Relaxed surfaces of TaNiSi (Pnma)

Miller indices refer to the conventional cell with roughly a = 6.2 Å, b = 3.7 Å, c = 7.0 Å. A slab's termination, or an adsorbate's site, needn't be the most stable one. Unless it was free, the lattice is the bulk crystal's, which may come from another functional.

A (001) slab with H added as an adsorbate (HNi16Si16Ta16), relaxed in r2SCAN with the first 36 atoms held:
49
Lattice="3.668 6.1802 0 -3.668 6.1802 0 0 0 27.9353" pbc="T T F"
Ni -2.751 7.04 6.373
Ni 0.917 7.04 6.373
Si -2.751 4.7 6.455
Si 0.917 4.7 6.455
Ta -0.917 2.939 7.033
Ta -0.917 9.119 7.033
Ta -0.917 5.995 7.876
Ta 2.751 5.995 7.876
Si 0.917 1.683 8.446
Si 0.917 7.863 8.446
Ni 0.917 3.978 8.772
Ni 0.917 10.158 8.772
Ni -0.917 2.139 9.673
Ni -0.917 8.32 9.673
Si -0.917 4.447 10.018
Si -0.917 10.627 10.018
Ta -2.751 6.269 10.475
Ta 0.917 6.269 10.475
Ta 0.917 3.183 11.487
Ta 0.917 9.363 11.487
Si -0.917 7.514 11.912
Si 2.751 7.514 11.912
Ni -0.917 5.201 12.222
Ni 2.751 5.201 12.222
Ni -2.751 7.16 13.213
Ni 0.917 7.16 13.213
Si -2.751 4.846 13.524
Si 0.917 4.846 13.524
Ta -0.917 2.997 13.949
Ta -0.917 9.177 13.949
Ta -0.917 6.091 14.96
Ta 2.751 6.091 14.96
Si 0.917 1.733 15.417
Si 0.917 7.913 15.417
Ni 0.917 4.041 15.762
Ni 0.917 10.221 15.762
Ni -0.918 2.177 16.669
Ni -0.916 8.357 16.668
Si -0.917 4.479 16.998
Si -0.917 10.66 16.999
Ta -2.751 6.384 17.486
Ta 0.917 6.319 17.601
Ta 0.917 3.222 18.396
Ta 0.916 9.396 18.42
Si -0.925 7.633 18.969
Si 2.76 7.632 18.969
Ni -1.116 5.282 19.092
Ni 2.948 5.283 19.093
H -2.747 4.715 19.714
